Relaxed point defects in Sr2FeC2N2 (Ibam)

Each is one defect in a periodic cell, named by the atoms that it adds and removes. Nearby atoms may have rearranged, and its site needn't be the most stable one. Unless it was free, the lattice is the bulk crystal's, which may come from another functional.

Sr in place of one C atom (C19Fe10N20Sr21, charge -4), loosely relaxed in r2SCAN:
70
Lattice="-3.7812 -5.1891 -7.6394 -3.7812 5.1891 -7.6394 7.5624 0 -10.1858" pbc="T T T"
C 1.199 -0.82 -22.935
Fe -0.012 0.007 -21.569
C 1.243 0.678 -20.372
C -1.186 -0.782 -20.348
N 2.464 1.15 -20.326
Fe 0.053 -0.117 -19.06
Sr -2.633 -1.545 -17.803
N 2.427 -1.532 -17.811
C 1.252 -0.908 -17.809
C -1.118 0.674 -17.822
N -2.321 1.207 -17.815
Sr 2.581 1.581 -17.814
C 2.385 4.23 -17.832
Fe 0.053 -0.107 -16.544
Fe 3.494 4.677 -16.333
C 2.484 -4.568 -15.269
Sr 2.608 -1.593 -15.269
Sr -5.125 -1.182 -15.274
N -2.427 -1.203 -15.266
C -1.206 -0.741 -15.278
C 1.225 0.669 -15.283
N 2.445 1.138 -15.288
Sr -2.532 1.605 -15.265
Sr 4.971 1.633 -15.314
Sr 1.117 3.542 -15.303
N 1.303 -3.95 -15.235
Fe -0.008 0.012 -14.008
N 5.063 1.223 -12.791
Sr 2.572 1.571 -12.763
N -1.311 -3.87 -12.747
Sr 1.223 -3.7 -12.73
Sr 4.918 -1.663 -12.737
Sr -2.602 -1.53 -12.728
N 2.356 -1.29 -12.748
N -5.096 -1.193 -12.662
C 1.161 -0.753 -12.729
C 6.252 0.637 -12.723
C -1.187 0.793 -12.743
N -2.384 1.32 -12.713
Sr -4.937 1.546 -12.75
Sr -1.196 3.719 -12.748
N 1.365 3.921 -12.706
Fe -0.009 0.038 -11.471
N -1.316 4.002 -10.259
Sr -4.959 -1.602 -10.175
Sr 2.461 -1.55 -10.195
N 4.862 -1.375 -10.199
N -2.378 -1.232 -10.17
C -1.185 -0.674 -10.178
C 1.177 0.814 -10.237
N 2.389 1.299 -10.221
Sr 4.837 1.298 -10.203
Sr -2.597 1.656 -10.165
C -2.587 4.388 -10.186
Sr -1.14 -3.655 -10.14
Fe 0.019 0.165 -8.93
N 2.362 -1.184 -7.656
C 1.174 -0.623 -7.65
Sr -3.539 -3.659 -7.596
N -1.178 -3.666 -7.629
Sr -2.192 -1.233 -7.643
C -1.097 1.029 -7.646
N -2.333 1.461 -7.648
Sr 2.635 1.633 -7.641
Fe 0.042 0.186 -6.393
N -2.374 -1.211 -5.132
C -1.169 -0.658 -5.121
C 1.242 0.845 -5.049
Fe 0.01 0.08 -3.881
Fe -0.285 -0.484 -1.494

Sr in place of one C atom (C19Fe10N20Sr21, charge +1, atomic moments summing to 1.4 μB), loosely relaxed in r2SCAN:
70
Lattice="-3.7812 -5.1891 -7.6394 -3.7812 5.1891 -7.6394 7.5624 0 -10.1858" pbc="T T T"
Fe -0.249 -0.431 -23.73
C 1.295 -0.786 -22.843
Fe -0.04 -0.038 -21.477
C 1.243 0.628 -20.27
N 2.446 1.109 -20.344
C -1.216 -0.78 -20.24
Fe 0.04 -0.103 -18.994
Sr -2.636 -1.56 -17.787
N 2.404 -1.553 -17.828
C 1.235 -0.916 -17.777
C -1.125 0.709 -17.777
N -2.31 1.256 -17.796
Sr 2.625 1.486 -17.821
C 2.617 4.267 -17.484
Fe 0.052 -0.078 -16.512
Sr 2.559 -1.529 -15.309
Sr -5.068 -1.181 -15.264
N -2.426 -1.171 -15.259
C -1.211 -0.71 -15.255
C 1.207 0.716 -15.263
N 2.421 1.2 -15.273
Sr -2.559 1.634 -15.27
Sr 4.951 1.641 -15.301
C 2.495 -4.425 -15.159
N 1.309 -3.911 -15.196
Sr 1.102 3.531 -15.215
Fe -0.007 0.033 -13.99
Sr 4.749 -1.849 -12.953
C 6.204 0.592 -12.889
N 2.334 -1.298 -12.751
Sr -4.902 1.596 -12.804
N -1.36 -3.894 -12.728
Sr 1.173 -3.658 -12.693
Sr -2.541 -1.523 -12.723
N -5.046 -1.156 -12.659
C 1.143 -0.759 -12.726
C -1.177 0.81 -12.733
N 5.105 1.243 -12.708
N -2.366 1.333 -12.719
Sr 2.557 1.559 -12.739
Sr -1.221 3.701 -12.748
N 1.344 3.945 -12.681
Fe -0.005 0.027 -11.464
N 5.442 -1.295 -10.665
Sr -1.086 -3.626 -10.159
Sr -4.926 -1.588 -10.18
Sr 2.553 -1.532 -10.225
N -2.368 -1.27 -10.175
C -1.178 -0.713 -10.185
C 1.175 0.792 -10.233
N 2.389 1.268 -10.2
Sr -2.6 1.574 -10.186
N -1.456 3.993 -10.216
C -2.698 4.366 -10.25
Sr 4.78 1.405 -10.144
Fe 0.015 0.134 -8.942
Sr -3.568 -3.745 -7.862
N -1.266 -3.728 -7.666
Sr -2.208 -1.237 -7.658
N 2.398 -1.151 -7.689
C 1.194 -0.637 -7.679
C -1.09 1.023 -7.671
N -2.312 1.487 -7.645
Sr 2.585 1.661 -7.616
Fe 0.034 0.148 -6.416
N -2.391 -1.189 -5.174
C -1.193 -0.663 -5.197
C 1.212 0.826 -5.084
Fe -0.05 0.06 -3.918
Fe -0.505 -0.685 -1.618

Sr in place of one C atom (C19Fe10N20Sr21, charge +3, atomic moments summing to 3.3 μB), loosely relaxed in r2SCAN:
70
Lattice="-3.7812 -5.1891 -7.6394 -3.7812 5.1891 -7.6394 7.5624 0 -10.1858" pbc="T T T"
C 1.173 -0.859 -22.754
Fe -0.034 -0.067 -21.526
C -1.228 -0.795 -20.255
C 1.216 0.712 -20.342
N 2.419 1.227 -20.326
Fe 0.037 -0.076 -19.037
Sr -2.601 -1.568 -17.801
C 1.214 -0.844 -17.757
C -1.144 0.732 -17.806
N -2.321 1.285 -17.836
Sr 2.607 1.477 -17.799
N 2.403 -1.436 -17.747
N 1.78 3.977 -17.598
Sr 3.907 -3.44 -16.715
Fe 0.02 -0.018 -16.531
Fe 3.369 4.343 -16.189
N 1.404 -4 -15.33
Sr -5.071 -1.321 -15.329
N -2.446 -1.157 -15.288
C -1.223 -0.707 -15.272
C 1.189 0.751 -15.276
N 2.416 1.214 -15.278
Sr -2.714 1.546 -15.332
Sr 4.998 1.526 -15.319
Sr 0.934 3.425 -15.155
Sr 2.482 -1.417 -15.148
C 2.44 -4.64 -14.949
Fe 0.002 0.009 -14.012
N -1.374 -3.952 -12.824
Sr -2.599 -1.565 -12.794
Sr 5.049 -1.548 -12.765
C -1.187 0.756 -12.765
N -2.391 1.249 -12.774
N 5.182 1.186 -12.783
Sr 2.609 1.574 -12.775
Sr -1.218 3.62 -12.764
Sr 1.185 -3.626 -12.711
N -5.155 -1.215 -12.71
N 2.435 -1.226 -12.685
C 1.217 -0.736 -12.722
N 1.347 3.931 -12.661
Sr -4.824 1.439 -12.625
Fe 0.012 0.034 -11.5
C 6.583 -0.556 -10.439
C -2.503 4.483 -10.426
Sr -1.123 -3.514 -10.287
N -2.415 -1.144 -10.299
C -1.203 -0.665 -10.268
Sr 4.798 1.527 -10.274
N -1.34 3.975 -10.279
Sr 2.584 -1.539 -10.19
C 1.185 0.766 -10.246
N 2.4 1.232 -10.219
Sr -2.567 1.629 -10.205
Sr -4.93 -1.592 -10.147
Fe -0.012 0.083 -8.967
N -1.975 -4.054 -8.053
Sr -2.377 -1.272 -7.84
N 2.29 -1.291 -7.676
C 1.114 -0.732 -7.703
C -1.128 0.941 -7.689
N -2.348 1.425 -7.674
Sr 2.545 1.599 -7.679
Fe -0.021 0.053 -6.437
N -2.358 -1.46 -5.223
C -1.189 -0.835 -5.177
C 1.208 0.748 -5.174
Fe 0.003 -0.026 -3.942
C -1.16 0.764 -2.712
Fe 0.228 0.228 -1.379

Sr in place of one C atom (C19Fe10N20Sr21, charge -1, atomic moments summing to 1 μB), loosely relaxed in r2SCAN:
70
Lattice="-3.7812 -5.1891 -7.6394 -3.7812 5.1891 -7.6394 7.5624 0 -10.1858" pbc="T T T"
C 1.119 -0.816 -22.878
Fe -0.041 -0.004 -21.555
C 1.23 0.698 -20.358
C -1.212 -0.77 -20.293
N 2.443 1.176 -20.318
Fe 0.054 -0.098 -19.054
C 2.542 4.297 -18.14
Sr -2.625 -1.559 -17.786
N 2.421 -1.534 -17.8
C 1.243 -0.912 -17.805
C -1.113 0.701 -17.809
N -2.297 1.258 -17.812
Sr 2.599 1.524 -17.801
N 1.48 3.896 -17.459
Fe 0.056 -0.098 -16.541
Fe 3.318 4.437 -16.246
N 1.34 -3.982 -15.297
Sr -5.105 -1.175 -15.31
N -2.428 -1.185 -15.262
C -1.206 -0.735 -15.276
C 1.236 0.652 -15.288
N 2.456 1.117 -15.286
Sr -2.582 1.599 -15.268
Sr 4.978 1.609 -15.329
Sr 2.604 -1.567 -15.235
C 2.45 -4.637 -15.121
Sr 0.956 3.394 -15.093
Fe 0.012 -0.011 -14.011
N -1.342 -3.851 -12.764
Sr 4.938 -1.64 -12.789
C -1.159 0.781 -12.756
N 5.051 1.225 -12.834
Sr 2.588 1.572 -12.777
Sr 1.195 -3.659 -12.716
Sr -2.617 -1.523 -12.747
N 2.402 -1.28 -12.709
N -5.18 -1.175 -12.71
C 1.195 -0.765 -12.722
N -2.35 1.308 -12.717
Sr -4.865 1.543 -12.712
Sr -1.253 3.725 -12.723
N 1.347 3.948 -12.64
Fe 0.015 0.023 -11.489
C 1.193 0.791 -10.259
Sr 4.823 1.39 -10.265
N -1.325 4.017 -10.267
C -2.578 4.432 -10.302
Sr -4.95 -1.6 -10.176
Sr 2.559 -1.534 -10.165
N -2.389 -1.197 -10.214
C -1.192 -0.667 -10.215
N 2.409 1.262 -10.235
Sr -2.594 1.674 -10.165
Sr -1.177 -3.619 -10.114
Fe 0.011 0.156 -8.972
Sr -2.23 -1.251 -7.697
N 2.328 -1.201 -7.659
C 1.144 -0.638 -7.688
C -1.106 1.028 -7.69
N -2.334 1.477 -7.669
Sr 2.613 1.631 -7.652
N -1.259 -3.709 -7.605
Sr -3.553 -3.701 -7.209
Fe 0.023 0.177 -6.449
N -2.351 -1.281 -5.155
C -1.165 -0.686 -5.183
C 1.222 0.859 -5.123
Fe 0.005 0.086 -3.969
C -1.3 0.705 -2.659
Fe -0.255 -0.343 -1.628

Sr in place of one C atom (C19Fe10N20Sr21, charge -3, atomic moments summing to 1.1 μB), loosely relaxed in r2SCAN:
70
Lattice="-3.7812 -5.1891 -7.6394 -3.7812 5.1891 -7.6394 7.5624 0 -10.1858" pbc="T T T"
C 1.215 -0.82 -22.944
Fe -0.005 -0.006 -21.598
C -1.186 -0.789 -20.364
C 1.241 0.675 -20.381
N 2.457 1.156 -20.328
Fe 0.053 -0.118 -19.079
Sr -2.622 -1.546 -17.803
N 2.426 -1.53 -17.816
C 1.249 -0.912 -17.821
C -1.112 0.673 -17.831
N -2.31 1.209 -17.82
Sr 2.561 1.557 -17.817
C 2.342 4.218 -17.831
Fe 0.057 -0.112 -16.553
Fe 3.508 4.656 -16.376
C 2.491 -4.578 -15.278
Sr 2.611 -1.595 -15.274
Sr -5.096 -1.166 -15.274
N -2.416 -1.201 -15.263
C -1.198 -0.739 -15.28
C 1.223 0.67 -15.294
N 2.441 1.146 -15.292
Sr -2.528 1.608 -15.262
Sr 4.97 1.633 -15.306
Sr 1.091 3.538 -15.303
N 1.313 -3.966 -15.248
Fe -0.004 0.014 -14.011
N 5.071 1.21 -12.779
Sr 2.575 1.562 -12.761
N -1.313 -3.873 -12.743
Sr 1.23 -3.702 -12.737
Sr 4.898 -1.666 -12.737
Sr -2.593 -1.531 -12.725
N 2.346 -1.298 -12.749
N -5.087 -1.196 -12.671
C 1.154 -0.759 -12.728
C 6.256 0.625 -12.722
C -1.182 0.796 -12.747
N -2.378 1.321 -12.71
Sr -4.928 1.556 -12.747
Sr -1.201 3.718 -12.74
N 1.367 3.919 -12.715
Fe -0.012 0.037 -11.47
N -1.307 4.006 -10.251
Sr -4.949 -1.603 -10.184
Sr 2.427 -1.543 -10.194
N 4.83 -1.383 -10.198
N -2.375 -1.23 -10.164
C -1.183 -0.673 -10.169
C 1.162 0.821 -10.234
N 2.371 1.306 -10.221
Sr 4.82 1.312 -10.207
Sr -2.596 1.662 -10.155
C -2.57 4.396 -10.173
Sr -1.128 -3.642 -10.145
Fe 0.011 0.177 -8.919
N 2.35 -1.18 -7.651
Sr -3.525 -3.653 -7.621
N -1.178 -3.653 -7.628
Sr -2.18 -1.213 -7.635
C 1.164 -0.62 -7.641
C -1.095 1.051 -7.63
N -2.332 1.475 -7.638
Sr 2.631 1.631 -7.638
Fe 0.041 0.193 -6.375
N -2.37 -1.211 -5.126
C -1.167 -0.656 -5.108
C 1.242 0.846 -5.032
Fe 0.014 0.075 -3.852
Fe -0.276 -0.51 -1.453

Sr in place of one N atom (C20Fe10N19Sr21, charge +3), loosely relaxed in r2SCAN:
70
Lattice="-3.7812 -5.1891 -7.6394 -3.7812 5.1891 -7.6394 7.5624 0 -10.1858" pbc="T T T"
Fe 0.011 -0.075 -24.187
C 1.216 -0.786 -22.896
Fe 0.082 0.039 -21.631
C -1.126 -0.719 -20.38
C 1.296 0.73 -20.316
N 2.525 1.23 -20.238
Fe 0.073 -0.041 -19.086
Sr 1.117 -3.597 -17.827
Sr -2.552 -1.491 -17.83
N 2.492 -1.3 -17.826
C 1.265 -0.799 -17.823
C -1.106 0.758 -17.827
N -2.301 1.278 -17.838
Sr 1.902 1.852 -17.74
Fe 0.056 -0.045 -16.551
C 2.645 -4.422 -15.279
N 1.44 -3.925 -15.273
Sr 2.576 -1.528 -15.262
C -6.285 0.493 -15.28
C 1.22 0.777 -15.291
N -5.061 0.969 -15.262
N 2.432 1.277 -15.339
Sr -2.546 1.511 -15.298
Sr 4.984 1.548 -15.315
N -2.302 -1.278 -15.242
C -1.114 -0.758 -15.249
Sr 1.189 3.733 -15.246
Fe 0.03 0.062 -13.992
Sr 4.935 -1.55 -12.772
C -1.18 0.795 -12.759
N 5.144 1.174 -12.757
N -2.385 1.302 -12.792
Sr 2.592 1.564 -12.757
Sr -1.114 3.725 -12.803
N -1.401 -3.922 -12.735
Sr 1.215 -3.62 -12.736
Sr -2.563 -1.529 -12.664
N -5.146 -1.289 -12.728
N 2.362 -1.224 -12.722
C 1.165 -0.721 -12.705
N 1.445 3.988 -12.744
Sr -4.922 1.454 -12.648
Fe -0.075 0.011 -11.428
Sr -2.453 1.926 -10.479
Sr -1.097 -3.6 -10.19
Sr -5.038 -1.711 -10.231
Sr 2.497 -1.463 -10.189
N 5.025 -1.02 -10.187
C 6.288 -0.664 -10.182
C 1.106 0.789 -10.168
N 2.298 1.295 -10.18
N -1.281 4.103 -10.224
C -2.511 4.539 -10.207
C -1.279 -0.703 -10.139
N -2.461 -1.288 -10.028
Fe -0.111 0.073 -8.867
Sr -3.338 0.337 -8.359
N 2.336 -1.217 -7.665
C 1.128 -0.752 -7.637
C -1.054 0.928 -7.551
Sr 2.594 1.552 -7.635
Sr -1.012 3.573 -7.634
Sr -2.566 -2.192 -7.455
Fe -0.041 0.026 -6.368
N -2.384 -1.283 -5.123
C -1.179 -0.782 -5.062
C 1.185 0.749 -5.085
Fe 0.008 -0.019 -3.819
C -1.211 0.683 -2.554
Fe 0.009 -0.064 -1.273

Fe in place of one Sr atom (C20Fe11N20Sr19, charge +2), loosely relaxed in r2SCAN:
70
Lattice="-3.7812 -5.1891 -7.6394 -3.7812 5.1891 -7.6394 7.5624 0 -10.1858" pbc="T T T"
Fe 0.046 0.024 -24.216
C 1.22 -0.759 -22.911
Fe 0.014 -0.018 -21.663
C -1.197 -0.743 -20.376
C 1.199 0.728 -20.382
N 2.402 1.232 -20.413
Fe -0.047 0.047 -19.102
N 1.498 3.837 -17.892
Sr 1.199 -3.728 -17.834
Sr -2.573 -1.555 -17.802
N 2.211 -1.382 -17.837
C 1.068 -0.79 -17.824
C -1.245 0.785 -17.815
N -2.456 1.277 -17.801
Sr 2.582 1.391 -17.847
C 2.672 4.383 -17.847
Fe -0.073 0.008 -16.541
Sr 2.677 -1.589 -15.415
C 2.598 -4.459 -15.295
N 1.395 -3.97 -15.288
C -1.263 -0.734 -15.259
C 1.184 0.696 -15.286
N 2.393 1.188 -15.289
Sr 4.974 1.527 -15.283
Sr -2.545 1.621 -15.267
Sr 1.248 3.594 -15.299
N -2.485 -1.211 -15.222
Fe -0.017 -0.019 -14.001
Sr 4.975 -1.583 -12.825
N 2.407 -1.248 -12.783
C 1.202 -0.762 -12.762
Sr -4.965 1.588 -12.819
N -1.395 -3.911 -12.681
Sr 1.18 -3.622 -12.73
Sr -2.598 -1.539 -12.658
N -5.141 -1.263 -12.728
C -1.203 0.732 -12.72
N -2.412 1.235 -12.727
N 5.168 1.2 -12.747
Sr 2.596 1.539 -12.736
Sr -1.141 3.62 -12.716
N 1.396 3.921 -12.739
Fe -0.018 -0.047 -11.454
Sr 2.656 -1.586 -10.226
C -1.181 -0.754 -10.171
C 1.229 0.704 -10.158
N 2.417 1.227 -10.194
Sr -2.603 1.528 -10.196
N -1.359 3.94 -10.155
C -2.554 4.451 -10.17
Sr -1.193 -3.567 -10.098
Sr -4.89 -1.584 -10.066
N -2.346 -1.214 -9.836
Fe 0.057 -0.079 -8.925
N 2.507 -1.234 -7.653
C 1.305 -0.757 -7.651
C -2.769 -4.08 -7.639
N -1.87 -3.138 -7.636
Fe -2.183 -1.238 -7.584
C -1.191 0.569 -7.649
N -2.438 0.958 -7.641
Sr 2.598 1.591 -7.627
Sr -1.244 3.497 -7.625
Fe 0.065 -0.072 -6.362
N -2.331 -1.224 -5.485
C -1.165 -0.763 -5.123
C 1.222 0.721 -5.127
Fe -0.016 -0.075 -3.825
C -1.186 0.717 -2.563
Fe 0.05 0.049 -1.272

Fe in place of one Sr atom (C20Fe11N20Sr19, charge +4), relaxed in r2SCAN:
70
Lattice="-3.7812 -5.1891 -7.6394 -3.7812 5.1891 -7.6394 7.5624 0 -10.1858" pbc="T T T"
Fe 0.038 0.002 -24.214
C 1.22 -0.769 -22.908
Fe 0.011 -0.032 -21.657
C -1.202 -0.76 -20.367
C 1.192 0.728 -20.378
N 2.384 1.228 -20.443
Fe -0.039 0.018 -19.1
Sr 2.59 1.39 -17.851
N 1.491 3.824 -17.899
C 2.659 4.35 -17.857
Sr 1.187 -3.727 -17.841
Sr -2.57 -1.569 -17.808
N 2.223 -1.396 -17.839
C 1.085 -0.807 -17.831
C -1.239 0.77 -17.817
N -2.441 1.266 -17.808
Fe -0.055 -0.005 -16.547
Sr 2.705 -1.605 -15.416
C 2.596 -4.477 -15.304
N 1.408 -3.989 -15.294
C -1.239 -0.762 -15.262
C 1.19 0.684 -15.281
N 2.396 1.168 -15.292
Sr 4.952 1.525 -15.285
Sr -2.435 1.6 -15.268
Sr 1.247 3.569 -15.315
N -2.462 -1.224 -15.228
Fe -0.008 -0.037 -13.999
Sr -4.967 1.6 -12.857
Sr 4.984 -1.592 -12.832
N 2.405 -1.259 -12.781
C 1.214 -0.766 -12.757
N 5.175 1.183 -12.756
N -1.396 -3.915 -12.653
Sr 1.181 -3.62 -12.732
Sr -2.592 -1.541 -12.656
N -5.146 -1.246 -12.723
C -1.2 0.737 -12.728
N -2.404 1.235 -12.737
Sr 2.607 1.537 -12.737
Sr -1.147 3.622 -12.705
N 1.392 3.927 -12.749
Fe -0.02 -0.041 -11.46
Sr 2.644 -1.595 -10.232
C -1.172 -0.748 -10.188
C 1.228 0.706 -10.154
N 2.42 1.206 -10.19
Sr -2.606 1.543 -10.202
C -2.556 4.437 -10.161
Sr -1.184 -3.552 -10.056
Sr -4.875 -1.594 -10.072
N -1.36 3.959 -10.127
N -2.344 -1.171 -9.823
Fe 0.054 -0.073 -8.92
C 1.302 -0.767 -7.656
C -2.851 -4.029 -7.63
N -2.114 -2.995 -7.636
N 2.501 -1.228 -7.645
Fe -2.208 -1.143 -7.636
C -1.166 0.614 -7.637
N -2.422 0.975 -7.646
Sr 2.602 1.579 -7.62
Sr -1.212 3.463 -7.616
Fe 0.068 -0.051 -6.354
N -2.327 -1.191 -5.434
C -1.148 -0.761 -5.116
C 1.22 0.735 -5.116
Fe -0.003 -0.064 -3.819
C -1.188 0.712 -2.555
Fe 0.044 0.039 -1.275

Fe in place of one Sr atom (C20Fe11N20Sr19, charge -2, atomic moments summing to 2.1 μB), loosely relaxed in r2SCAN:
70
Lattice="-3.7812 -5.1891 -7.6394 -3.7812 5.1891 -7.6394 7.5624 0 -10.1858" pbc="T T T"
Fe -0.004 0.066 -24.198
C 1.219 -0.691 -22.92
Fe 0.007 0.014 -21.633
C -1.189 -0.768 -20.4
C 1.242 0.751 -20.419
N 2.453 1.255 -20.377
Fe 0.07 -0.058 -19.106
Sr 1.101 -3.704 -17.814
Sr -2.603 -1.543 -17.82
N 2.46 -1.442 -17.84
C 1.264 -0.862 -17.842
C -1.111 0.706 -17.834
N -2.306 1.245 -17.82
Sr 2.636 1.488 -17.836
C 2.604 4.429 -17.793
Fe 0.079 -0.071 -16.562
C 2.555 -4.453 -15.259
Sr 2.676 -1.577 -15.292
N -2.361 -1.27 -15.29
C -1.148 -0.776 -15.287
C 1.238 0.726 -15.283
N -4.975 1.122 -15.304
N 2.441 1.255 -15.29
Sr -2.522 1.536 -15.287
Sr 4.981 1.581 -15.295
Sr 1.24 3.63 -15.271
N 1.341 -3.966 -15.246
Fe 0.034 -0.01 -14.017
Sr -2.587 -1.526 -12.755
C -1.165 0.767 -12.751
Sr -5.021 1.668 -12.84
N -1.365 -3.895 -12.697
Sr 1.197 -3.638 -12.717
Sr 5 -1.565 -12.732
N 2.428 -1.26 -12.736
N -5.146 -1.212 -12.743
C 1.216 -0.754 -12.724
N -2.367 1.288 -12.741
N 5.128 1.251 -12.741
Sr 2.582 1.562 -12.74
Sr -1.188 3.687 -12.734
N 1.367 3.949 -12.697
Fe 0.021 0.007 -11.469
Sr -4.907 -1.538 -10.189
Sr 2.597 -1.542 -10.184
N 5.176 -1.281 -10.204
N -2.399 -1.194 -10.225
C -1.207 -0.715 -10.184
C 1.17 0.758 -10.169
N 2.384 1.266 -10.182
Sr -2.589 1.562 -10.191
N -1.389 3.97 -10.19
C -2.589 4.496 -10.181
Sr -1.206 -3.511 -10.091
Fe -0.004 -0.014 -8.919
Fe -3.608 -2.747 -7.652
C -2.494 -4.329 -7.61
N 2.421 -1.242 -7.646
C 1.186 -0.764 -7.638
C -1.225 0.73 -7.642
N -2.356 1.348 -7.642
Sr 2.571 1.529 -7.618
Sr -1.197 3.703 -7.645
Fe 0.018 0.019 -6.365
N -2.383 -1.193 -5.077
C -1.193 -0.699 -5.103
C 1.198 0.797 -5.1
Fe 0.006 0.056 -3.826
C -1.218 0.773 -2.558
Fe -0.01 0.082 -1.279

Fe in place of one Sr atom (C20Fe11N20Sr19, charge -4), relaxed in r2SCAN:
70
Lattice="-3.7812 -5.1891 -7.6394 -3.7812 5.1891 -7.6394 7.5624 0 -10.1858" pbc="T T T"
Fe -0.026 0.083 -24.176
C 1.223 -0.696 -22.941
Fe 0.014 0.001 -21.638
C -1.174 -0.767 -20.378
C 1.226 0.739 -20.409
N 2.435 1.26 -20.407
Fe 0.068 -0.069 -19.098
Fe 3.746 -2.918 -17.831
Sr -2.594 -1.522 -17.817
N 2.443 -1.544 -17.838
C 1.288 -0.9 -17.84
C -1.1 0.722 -17.826
N -2.299 1.278 -17.822
Sr 2.603 1.469 -17.838
N 1.437 3.875 -17.815
C 2.663 4.409 -17.818
Fe 0.081 -0.079 -16.566
C 2.55 -4.445 -15.261
Sr 2.688 -1.591 -15.312
N -2.361 -1.278 -15.29
C -1.141 -0.784 -15.295
C 1.25 0.709 -15.282
N -4.913 1.043 -15.282
N 2.453 1.252 -15.287
Sr -2.485 1.512 -15.29
Sr 4.991 1.599 -15.301
Sr 1.229 3.62 -15.275
N 1.316 -3.998 -15.224
Fe 0.043 -0.006 -14.01
Sr -5.036 1.712 -12.887
Sr -2.597 -1.518 -12.766
C -1.166 0.785 -12.769
N 5.11 1.223 -12.766
N -1.341 -3.884 -12.698
Sr 1.211 -3.642 -12.705
Sr 5.029 -1.555 -12.721
N 2.443 -1.264 -12.72
N -5.131 -1.208 -12.738
C 1.227 -0.756 -12.728
N -2.37 1.31 -12.732
Sr 2.596 1.558 -12.733
Sr -1.193 3.704 -12.732
N 1.376 3.946 -12.713
Fe 0.023 0.021 -11.475
N -2.409 -1.148 -10.264
Sr -4.902 -1.562 -10.168
Sr 2.61 -1.532 -10.174
C -1.213 -0.686 -10.198
C 1.168 0.767 -10.172
N 2.378 1.284 -10.182
Sr 4.923 1.412 -10.176
Sr -2.603 1.596 -10.2
N -1.354 3.989 -10.207
C -2.568 4.503 -10.173
Sr -1.252 -3.475 -10.044
Fe -0.006 -0.001 -8.918
N -2.387 1.329 -7.654
Sr -1.274 3.721 -7.655
C -2.469 -4.174 -7.638
N 2.421 -1.242 -7.648
C 1.183 -0.758 -7.634
C -1.243 0.729 -7.642
Sr 2.578 1.529 -7.616
Fe 0.018 0.039 -6.367
N -2.39 -1.156 -5.057
C -1.198 -0.667 -5.077
C 1.214 0.813 -5.084
Fe 0.021 0.072 -3.826
C -1.221 0.772 -2.536
Fe -0.02 0.079 -1.284

Fe in place of one Sr atom (C20Fe11N20Sr19, charge +1, atomic moments summing to 5 μB), loosely relaxed in r2SCAN:
70
Lattice="-3.7812 -5.1891 -7.6394 -3.7812 5.1891 -7.6394 7.5624 0 -10.1858" pbc="T T T"
Fe 0.026 -0.005 -24.199
C 1.198 -0.784 -22.904
Fe 0.005 -0.038 -21.652
C -1.214 -0.757 -20.377
C 1.185 0.715 -20.369
N 2.399 1.212 -20.373
Fe -0.069 0.041 -19.109
N 1.474 3.849 -17.882
Sr 1.196 -3.722 -17.837
Sr -2.587 -1.544 -17.817
N 2.194 -1.363 -17.839
C 1.049 -0.777 -17.827
C -1.259 0.801 -17.832
N -2.472 1.299 -17.811
Sr 2.589 1.427 -17.832
C 2.66 4.384 -17.832
Fe -0.079 0.034 -16.556
Sr 2.652 -1.591 -15.404
C 2.598 -4.467 -15.276
N 1.393 -3.964 -15.285
N -2.484 -1.197 -15.268
C -1.261 -0.716 -15.279
C 1.178 0.71 -15.295
N 2.396 1.189 -15.292
Sr -2.593 1.623 -15.279
Sr 4.953 1.555 -15.259
Sr 1.231 3.592 -15.304
Fe -0.021 -0.02 -14.018
Sr 4.95 -1.609 -12.792
N 2.406 -1.259 -12.787
C 1.201 -0.762 -12.778
C -1.193 0.746 -12.755
N -1.398 -3.931 -12.716
Sr 1.19 -3.632 -12.738
Sr -2.604 -1.537 -12.729
N -5.152 -1.279 -12.716
N -2.404 1.246 -12.733
N 5.149 1.19 -12.737
Sr -4.974 1.487 -12.723
Sr 2.589 1.544 -12.743
Sr -1.145 3.605 -12.73
N 1.368 3.915 -12.747
Fe 0.018 0.002 -11.483
Sr 2.631 -1.569 -10.228
N -2.374 -1.211 -10.171
C -1.179 -0.737 -10.222
C 1.217 0.74 -10.213
N 2.418 1.244 -10.189
Sr -2.607 1.536 -10.191
N -1.357 3.945 -10.182
C -2.558 4.44 -10.169
Sr -1.231 -3.551 -10.114
Sr -4.857 -1.585 -10.066
Fe 0.02 -0.032 -8.938
N 2.479 -1.219 -7.669
C 1.291 -0.717 -7.725
C -1.22 0.673 -7.718
C -2.723 -4.219 -7.617
N -1.695 -3.383 -7.596
N -2.385 1.231 -7.623
Sr 2.637 1.619 -7.648
Sr -1.255 3.625 -7.639
Fe -1.766 -1.436 -7.267
Fe 0.022 -0.091 -6.405
N -2.372 -1.302 -5.276
C -1.191 -0.786 -5.038
C 1.217 0.713 -5.018
Fe -0.013 -0.054 -3.82
C -1.204 0.717 -2.556
Fe 0.035 0.029 -1.275
